Relaxed structures: Cmcm YSi(010) on Cmcm V2B3(111)

5 cells of YSi(010) on 2 of V2B3(111), with [102] along [10-1]; the film is strained by −0.4% and −4.4% in the plane and +0.7% along its normal. The learned potential PET-MAD placed the film on the substrate, for up to three pairs of terminations. DFT then relaxed up to 6 Å on each side of the interface, with the rest of the substrate held and the rest of the film rigid, and the same atoms of each slab alone.

The interface (60 B, 30 Si, 40 V and 30 Y atoms), relaxed in r2SCAN+rVV10:
160
Lattice="8.4691 0 0 -1.0771 9.2248 0 0 0 40.32" pbc="T T F"
B 0.35 1.733 7.368
B 4.585 1.733 7.368
V 2.385 2.532 7.609
V 6.619 2.532 7.609
B 0.339 3.371 7.571
B 4.574 3.371 7.571
B 3.466 0.675 8.066
B 7.701 0.675 8.066
B 2.45 8.228 8.114
B 6.685 8.228 8.114
V 0.264 9.149 8.297
V 4.498 9.149 8.297
B 3.487 4.262 8.556
B 7.722 4.262 8.556
V 1.365 4.86 8.802
V 5.6 4.86 8.802
B 1.356 7.185 8.887
B 5.59 7.185 8.887
V -0.763 6.541 8.987
V 3.471 6.541 8.987
B 2.498 1.451 9.445
B 6.733 1.451 9.445
V 0.366 2.308 9.589
V 4.601 2.308 9.589
B 2.494 3.181 9.642
B 6.729 3.181 9.642
B 0.364 7.985 10.172
B 4.598 7.985 10.172
V 2.477 8.856 10.316
V 6.712 8.856 10.316
B 1.438 0.477 10.39
B 5.672 0.477 10.39
B 1.439 3.981 10.786
B 5.673 3.981 10.786
V 3.56 4.656 10.853
V 7.795 4.656 10.853
V 1.44 6.278 11.034
V 5.675 6.278 11.034
B -0.68 6.946 11.119
B 3.554 6.946 11.119
B 0.407 1.22 11.546
B 4.642 1.22 11.546
V 2.53 2.067 11.646
V 6.765 2.067 11.646
B 0.406 2.933 11.739
B 4.641 2.933 11.739
B 2.527 7.75 12.283
B 6.761 7.75 12.283
V 0.41 8.607 12.382
V 4.644 8.607 12.382
B 3.604 0.238 12.48
B 7.839 0.238 12.48
B 3.608 3.743 12.887
B 7.834 3.737 12.886
V 1.498 4.401 12.955
V 5.731 4.396 12.968
V -0.629 6.027 13.128
V 3.607 6.031 13.124
B 1.481 6.691 13.209
B 5.717 6.697 13.2
B 2.576 0.971 13.656
B 6.811 0.968 13.666
V 0.449 1.822 13.75
V 4.69 1.824 13.766
B 2.575 2.682 13.836
B 6.803 2.679 13.864
B 0.445 7.505 14.375
B 4.695 7.508 14.377
V 2.576 8.38 14.48
V 6.805 8.362 14.472
B 1.505 0.004 14.588
B 5.754 -0.001 14.617
B 1.516 3.473 14.962
B 5.757 3.468 15.044
V 7.881 4.172 15.043
V 3.675 4.157 15.054
V 1.517 5.774 15.222
V 5.777 5.76 15.201
B -0.602 6.448 15.344
B 3.62 6.466 15.276
V 2.639 1.59 15.802
V 6.872 1.567 15.843
B 0.52 0.717 15.899
B 4.748 0.714 15.901
B 0.512 2.418 16.049
B 4.743 2.422 16.122
V 0.5 8.05 16.42
V 4.741 8.04 16.475
B 2.606 7.279 16.584
B 6.881 7.296 16.724
B 2.543 8.952 16.71
B 6.817 8.973 16.733
B 7.89 3.341 17.003
V 1.582 3.968 17.019
B 3.627 3.297 17.135
V 5.793 3.961 17.238
V 3.714 5.575 17.186
B 5.771 6.136 17.251
V -0.475 5.521 17.393
B 1.581 6.18 17.436
Y 4.684 1.097 18.725
Y 0.504 8.272 19.268
Y 7.981 2.703 19.381
Y 2.635 4.562 19.561
Y 5.809 6.465 19.58
Si 5.344 3.646 20.12
Si -0.042 5.503 20.135
Si 3.173 7.432 20.143
Si 7.364 0.017 20.241
Si 2.137 1.778 20.227
Si 3.746 2.716 21.716
Si 6.888 4.566 21.746
Si 1.57 6.456 21.687
Si 0.536 0.891 21.768
Si 4.735 8.273 21.8
Y 6.359 1.805 22.436
Y 2.104 9.198 22.423
Y 1.081 3.653 22.454
Y 4.213 5.506 22.461
Y 7.401 7.364 22.459
Y 0.541 0.892 24.747
Y 3.713 2.737 24.747
Y 6.885 4.582 24.747
Y 1.588 6.427 24.747
Y 4.76 8.272 24.747
Si 6.362 1.814 25.453
Si 1.065 3.659 25.453
Si 4.237 5.504 25.453
Si 7.41 7.349 25.453
Si 2.113 9.194 25.453
Si 4.776 0.892 27.049
Si 7.948 2.737 27.049
Si 2.651 4.582 27.049
Si 5.824 6.427 27.049
Si 0.527 8.272 27.049
Y 2.127 1.814 27.755
Y 5.299 3.659 27.755
Y 0.002 5.504 27.755
Y 3.175 7.349 27.755
Y 6.347 9.194 27.755
Y 4.775 0.891 30.035
Y 7.947 2.736 30.035
Y 2.65 4.581 30.035
Y 5.822 6.426 30.035
Y 0.526 8.271 30.035
Si 2.125 1.815 30.756
Si 5.297 3.66 30.756
Si 0 5.505 30.756
Si 3.172 7.35 30.756
Si 6.345 9.195 30.756
Si 0.538 0.892 32.335
Si 3.71 2.737 32.335
Si 6.882 4.582 32.335
Si 1.585 6.427 32.335
Si 4.757 8.272 32.335
Y 6.358 1.814 32.988
Y 1.061 3.659 32.988
Y 4.233 5.504 32.988
Y 7.405 7.349 32.988
Y 2.109 9.194 32.988

The strained slab of Cmcm YSi(010) alone (30 Si and 30 Y atoms), relaxed in r2SCAN+rVV10:
60
Lattice="8.4691 0 0 -1.0771 9.2248 0 0 0 26.88" pbc="T T F"
Y 4.787 0.869 6.702
Y 7.959 2.714 6.702
Y 2.663 4.559 6.702
Y 5.835 6.404 6.702
Y 0.538 8.249 6.702
Si 2.139 1.792 7.332
Si 5.311 3.637 7.332
Si 0.014 5.482 7.332
Si 3.186 7.327 7.332
Si 6.358 9.172 7.332
Si 0.553 0.869 8.94
Si 3.725 2.714 8.94
Si 6.897 4.559 8.94
Si 1.6 6.404 8.94
Si 4.773 8.249 8.94
Y 6.374 1.792 9.622
Y 1.077 3.636 9.622
Y 4.249 5.481 9.622
Y 7.421 7.326 9.622
Y 2.124 9.171 9.622
Y 0.553 0.869 11.936
Y 3.726 2.714 11.936
Y 6.898 4.559 11.936
Y 1.601 6.404 11.936
Y 4.773 8.249 11.936
Si 6.375 1.791 12.642
Si 1.078 3.636 12.642
Si 4.25 5.481 12.642
Si 7.422 7.326 12.642
Si 2.126 9.171 12.642
Si 4.789 0.868 14.238
Si 7.961 2.713 14.238
Si 2.664 4.558 14.238
Si 5.836 6.403 14.238
Si 0.54 8.248 14.238
Y 2.14 1.791 14.944
Y 5.312 3.636 14.944
Y 0.015 5.481 14.944
Y 3.187 7.326 14.944
Y 6.36 9.171 14.944
Y 4.788 0.868 17.224
Y 7.96 2.712 17.224
Y 2.663 4.557 17.224
Y 5.835 6.402 17.224
Y 0.538 8.247 17.224
Si 2.138 1.792 17.945
Si 5.31 3.637 17.945
Si 0.013 5.481 17.945
Si 3.185 7.327 17.945
Si 6.357 9.171 17.945
Si 0.55 0.869 19.524
Si 3.722 2.714 19.524
Si 6.895 4.559 19.524
Si 1.598 6.404 19.524
Si 4.77 8.249 19.524
Y 6.371 1.791 20.177
Y 1.074 3.636 20.177
Y 4.246 5.481 20.177
Y 7.418 7.326 20.177
Y 2.121 9.171 20.177

The interface (60 B, 30 Si, 40 V and 30 Y atoms), relaxed in r2SCAN+rVV10:
160
Lattice="8.4691 0 0 -1.0771 9.2248 0 0 0 38.4" pbc="T T F"
B 2.465 8.271 6.502
B 6.7 8.271 6.502
B 3.552 0.688 6.673
B 7.786 0.688 6.673
V 0.275 9.077 6.734
V 4.509 9.077 6.734
B 3.519 4.312 7.088
B 7.754 4.312 7.088
V 1.351 4.917 7.236
V 5.585 4.917 7.236
B 1.377 7.193 7.263
B 5.611 7.193 7.263
V -0.743 6.535 7.373
V 3.492 6.535 7.373
B 2.445 1.502 7.648
B 6.679 1.502 7.648
V 0.326 2.304 7.944
V 4.561 2.304 7.944
B 2.454 3.199 7.86
B 6.688 3.199 7.86
B 0.378 7.993 8.573
B 4.612 7.993 8.573
V 2.482 8.857 8.711
V 6.717 8.857 8.711
B 1.461 0.499 8.765
B 5.695 0.499 8.765
B 1.448 3.961 9.154
B 5.683 3.961 9.154
V 3.553 4.654 9.254
V 7.788 4.654 9.254
V 1.443 6.272 9.414
V 5.677 6.272 9.414
B -0.676 6.95 9.503
B 3.558 6.95 9.503
B 0.398 1.225 9.9
B 4.633 1.225 9.9
V 2.522 2.077 9.998
V 6.756 2.077 9.998
B 0.396 2.933 10.092
B 4.631 2.933 10.092
B 2.524 7.753 10.667
B 6.758 7.753 10.667
V 0.411 8.616 10.772
V 4.646 8.616 10.772
B 3.603 0.242 10.863
B 7.837 0.242 10.863
B 3.604 3.745 11.256
B 7.839 3.745 11.256
V 1.487 4.403 11.332
V 5.721 4.403 11.332
V -0.633 6.035 11.515
V 3.597 6.038 11.531
B 1.482 6.697 11.601
B 5.711 6.696 11.598
B 2.559 0.979 11.993
B 6.788 0.977 12
V 0.44 1.822 12.088
V 4.671 1.825 12.102
B 2.564 2.689 12.184
B 6.789 2.685 12.178
B 0.453 7.513 12.78
B 4.681 7.51 12.783
V 2.571 8.371 12.887
V 6.802 8.367 12.867
B 0.451 9.216 12.961
B 4.68 9.222 12.981
B 1.522 3.497 13.34
B 5.746 3.484 13.335
V 7.877 4.177 13.428
V 3.636 4.171 13.464
V 1.536 5.804 13.624
V 5.744 5.79 13.608
B -0.619 6.498 13.695
B 3.635 6.479 13.745
B 0.455 0.72 14.083
B 4.704 0.728 14.149
V 2.623 1.574 14.152
V 6.826 1.594 14.18
B 4.699 2.45 14.321
B 0.462 2.455 14.257
V 4.754 8.121 14.925
B 6.846 7.239 15.024
B 2.624 7.25 15.044
V 0.508 8.137 14.951
B 6.86 8.939 15.206
B 2.636 8.953 15.243
V 5.814 3.927 15.415
V 1.553 3.917 15.466
B 7.928 3.255 15.565
V -0.545 5.473 15.556
B 3.713 3.301 15.676
V 3.687 5.506 15.718
B 1.514 6.169 15.837
B 5.788 6.131 15.876
B 6.825 0.546 16.149
V 0.532 1.393 16.087
B 2.575 2.166 16.201
B 2.592 0.513 16.259
V 4.784 1.414 16.28
B 6.876 2.213 16.415
Y 3.403 7.933 17.839
Y 5.641 4.237 18.222
Y 0.318 6.128 18.281
Y 7.657 0.529 18.526
Y 2.417 2.429 18.534
Si 5.016 1.436 19.113
Si 2.988 5.242 19.133
Si -0.225 3.347 19.161
Si 6.107 7.017 19.221
Si 0.811 8.841 19.236
Si 6.633 2.417 20.698
Si 1.349 4.28 20.723
Si 3.47 0.57 20.762
Si 4.531 6.099 20.756
Si -0.775 7.929 20.792
Y 4.006 3.349 21.418
Y 7.162 5.174 21.437
Y 1.895 7.026 21.414
Y 5.031 8.86 21.417
Y 0.817 1.496 21.47
Y 3.473 0.57 23.741
Y 6.646 2.415 23.741
Y 1.349 4.26 23.741
Y 4.521 6.105 23.741
Y -0.776 7.95 23.741
Si 0.826 1.492 24.447
Si 3.998 3.337 24.447
Si 7.17 5.182 24.447
Si 1.873 7.027 24.447
Si 5.045 8.872 24.447
Si 7.709 0.57 26.043
Si 2.412 2.415 26.043
Si 5.584 4.26 26.043
Si 0.287 6.105 26.043
Si 3.459 7.95 26.043
Y 5.06 1.492 26.749
Y -0.237 3.337 26.749
Y 2.935 5.182 26.749
Y 6.107 7.027 26.749
Y 0.81 8.872 26.749
Y 7.707 0.569 29.029
Y 2.411 2.414 29.029
Y 5.583 4.259 29.029
Y 0.286 6.104 29.029
Y 3.458 7.949 29.029
Si 5.057 1.493 29.75
Si -0.239 3.338 29.75
Si 2.933 5.183 29.75
Si 6.105 7.028 29.75
Si 0.808 8.873 29.75
Si 3.47 0.57 31.329
Si 6.642 2.415 31.329
Si 1.345 4.26 31.329
Si 4.518 6.105 31.329
Si -0.779 7.95 31.329
Y 0.821 1.492 31.982
Y 3.994 3.337 31.982
Y 7.166 5.183 31.982
Y 1.869 7.027 31.982
Y 5.041 8.872 31.982

The interface (60 B, 30 Si, 40 V and 30 Y atoms), relaxed in r2SCAN+rVV10:
160
Lattice="8.4691 0 0 -1.0771 9.2248 0 0 0 40.32" pbc="T T F"
B 3.54 4.279 7.436
B 7.775 4.279 7.436
V 1.37 4.916 7.593
V 5.605 4.916 7.593
V 3.477 6.466 7.769
V 7.711 6.466 7.769
B 1.406 7.122 7.758
B 5.641 7.122 7.758
B 2.466 3.137 8.145
B 6.701 3.137 8.145
B 2.53 1.464 8.166
B 6.764 1.464 8.166
V 0.326 2.367 8.358
V 4.561 2.367 8.358
B 0.335 8.017 8.768
B 4.569 8.017 8.768
B 1.4 0.497 8.932
B 5.635 0.497 8.932
V 2.437 8.862 9.042
V 6.671 8.862 9.042
B 1.455 3.959 9.508
B 5.69 3.959 9.508
V 3.554 4.658 9.61
V 7.789 4.658 9.61
V 1.431 6.266 9.79
V 5.665 6.266 9.79
B -0.672 6.972 9.85
B 3.563 6.972 9.85
B 0.412 1.213 10.23
B 4.647 1.213 10.23
V 2.52 2.072 10.373
V 6.755 2.072 10.373
B 0.401 2.928 10.45
B 4.635 2.928 10.45
B 2.51 7.759 10.993
B 6.744 7.759 10.993
V 0.4 8.615 11.095
V 4.635 8.615 11.095
B 3.592 0.244 11.183
B 7.827 0.244 11.183
B 3.6 3.741 11.61
B 7.835 3.741 11.61
V 1.481 4.409 11.688
V 5.715 4.409 11.688
V -0.639 6.037 11.873
V 3.596 6.037 11.873
B 1.481 6.705 11.948
B 5.715 6.705 11.948
B 2.564 0.976 12.345
B 6.798 0.976 12.345
V 0.446 1.832 12.443
V 4.681 1.832 12.443
B 2.557 2.686 12.549
B 6.795 2.685 12.543
B 0.438 7.518 13.093
B 4.663 7.516 13.093
V 2.55 8.371 13.2
V 6.785 8.377 13.191
B 1.513 0.003 13.287
B 5.742 0.002 13.275
B 1.521 3.49 13.716
B 5.757 3.493 13.701
V 3.64 4.157 13.797
V 7.874 4.157 13.806
V 1.509 5.797 13.992
V 5.748 5.792 13.96
B -0.603 6.459 14.042
B 3.627 6.464 14.056
B 4.714 0.739 14.447
B 0.484 0.745 14.457
V 2.616 1.593 14.546
V 6.858 1.601 14.528
B 4.709 2.46 14.644
B 0.474 2.458 14.675
B 2.57 7.25 15.232
B 6.807 7.258 15.169
V 4.688 8.133 15.246
V 0.486 8.127 15.276
B 2.579 8.978 15.42
B 6.793 8.992 15.377
V 1.598 3.9 15.833
V 5.817 3.913 15.824
B 3.725 3.264 15.949
B 7.956 3.279 16.005
V -0.56 5.573 16.044
V 3.676 5.558 16.032
B 5.803 6.147 16.279
B 1.571 6.108 16.371
V 4.799 1.322 16.509
V 0.557 1.298 16.58
B 2.695 0.549 16.73
B 6.887 0.518 16.729
B 6.846 2.195 16.686
B 2.673 2.243 16.802
B 4.718 7.117 17.148
V 6.851 7.894 17.174
B 0.473 7.038 17.324
V 2.616 7.844 17.346
B 0.479 8.716 17.379
B 4.711 8.738 17.577
Y 1.759 4.837 18.869
Y 7.029 2.857 19.149
Y 3.789 1.041 19.278
Y 4.981 6.566 19.465
Y -0.33 8.429 19.663
Si 2.341 7.482 20.145
Si 6.515 0.15 20.208
Si 1.168 2.045 20.202
Si 4.375 3.802 20.158
Si 7.616 5.59 20.182
Si 2.809 2.897 21.731
Si 6.005 4.692 21.724
Si 0.734 6.538 21.724
Si 3.878 8.414 21.75
Si 8.093 1.069 21.788
Y 2.309 0.13 22.428
Y 5.437 1.967 22.442
Y 0.179 3.808 22.431
Y 3.362 5.638 22.412
Y 6.529 7.476 22.471
Y 8.119 1.033 24.743
Y 2.822 2.878 24.743
Y 5.995 4.723 24.743
Y 0.698 6.568 24.743
Y 3.87 8.413 24.743
Si 2.299 0.11 25.449
Si 5.471 1.955 25.449
Si 0.175 3.8 25.449
Si 3.347 5.645 25.449
Si 6.519 7.49 25.449
Si 3.885 1.032 27.045
Si 7.058 2.877 27.045
Si 1.761 4.722 27.045
Si 4.933 6.567 27.045
Si -0.364 8.412 27.045
Y 6.533 0.11 27.751
Y 1.236 1.955 27.751
Y 4.409 3.8 27.751
Y 7.581 5.645 27.751
Y 2.284 7.49 27.751
Y 3.884 1.032 30.031
Y 7.056 2.877 30.031
Y 1.76 4.721 30.031
Y 4.932 6.566 30.031
Y -0.365 8.411 30.031
Si 6.531 0.111 30.751
Si 1.234 1.956 30.751
Si 4.406 3.801 30.751
Si 7.579 5.646 30.751
Si 2.282 7.49 30.751
Si 8.116 1.033 32.331
Si 2.819 2.878 32.331
Si 5.991 4.723 32.331
Si 0.695 6.568 32.331
Si 3.867 8.413 32.331
Y 2.295 0.11 32.984
Y 5.467 1.955 32.984
Y 0.17 3.8 32.984
Y 3.343 5.645 32.984
Y 6.515 7.49 32.984
